Relaxed surfaces of C3Zr6S6In2 (R-3)

Miller indices refer to the conventional cell with roughly a = 6.0 Å, c = 31.0 Å. A slab's termination, or an adsorbate's site, needn't be the most stable one. Unless it was free, the lattice is the bulk crystal's, which may come from another functional.

A (0001) slab with H added as an adsorbate (3 C, 1 H, 2 In, 6 S and 6 Zr atoms), relaxed in RPBE with the first 10 atoms held:
18
Lattice="6.077 0 0 -3.0385 5.2629 0 0 0 25.6142" pbc="T T F"
In 0 0 6.649
S 4.04 0 8.626
S 1.019 1.764 8.626
S -2.02 3.498 8.626
Zr -1.007 1.749 10.257
Zr 2.027 3.516 10.257
Zr -1.02 5.26 10.257
C 0 0 11.552
C 3.039 1.754 11.562
C 0 3.509 11.557
Zr 4.026 0.038 12.818
Zr 1.003 1.711 12.803
Zr -1.975 3.486 12.787
S -1.002 1.774 14.483
S -1.045 5.255 14.48
S 1.915 3.55 14.752
H 3.166 4.139 14.892
In 3.22 1.357 16.559

A (0001) slab with H added as an adsorbate (3 C, 1 H, 2 In, 6 S and 6 Zr atoms), relaxed in RPBE with the first 10 atoms held:
18
Lattice="6.077 0 0 -3.0385 5.2629 0 0 0 25.6142" pbc="T T F"
In 0 0 6.649
S 4.04 0 8.626
S 1.019 1.764 8.626
S -2.02 3.498 8.626
Zr -1.007 1.749 10.257
Zr 2.027 3.516 10.257
Zr -1.02 5.26 10.257
C 0 0 11.552
C 3.039 1.754 11.562
C 0 3.509 11.557
Zr 1.067 1.756 12.807
Zr 4.018 3.555 12.81
Zr 0.976 5.215 12.81
S -1.008 1.754 14.455
S 2.012 3.522 14.495
S -1.026 5.249 14.494
H -0.686 1.758 15.776
In 2.399 1.754 16.541

A (0001) slab (3 C, 2 In, 6 S and 6 Zr atoms), relaxed in RPBE with the first 10 atoms held:
17
Lattice="6.077 0 0 -3.0385 5.2629 0 0 0 25.6142" pbc="T T F"
In 0 0 6.649
S 4.04 0 8.626
S 1.019 1.764 8.626
S -2.02 3.498 8.626
Zr -1.007 1.749 10.257
Zr 2.027 3.516 10.257
Zr -1.02 5.26 10.257
C 0 0 11.552
C 3.039 1.754 11.562
C 0 3.509 11.557
Zr 4.046 0.004 12.857
Zr 1.021 1.757 12.857
Zr 4.05 3.501 12.857
S -1.003 1.754 14.488
S 2.019 3.519 14.487
S -1.02 5.254 14.488
In 3.038 1.754 16.467
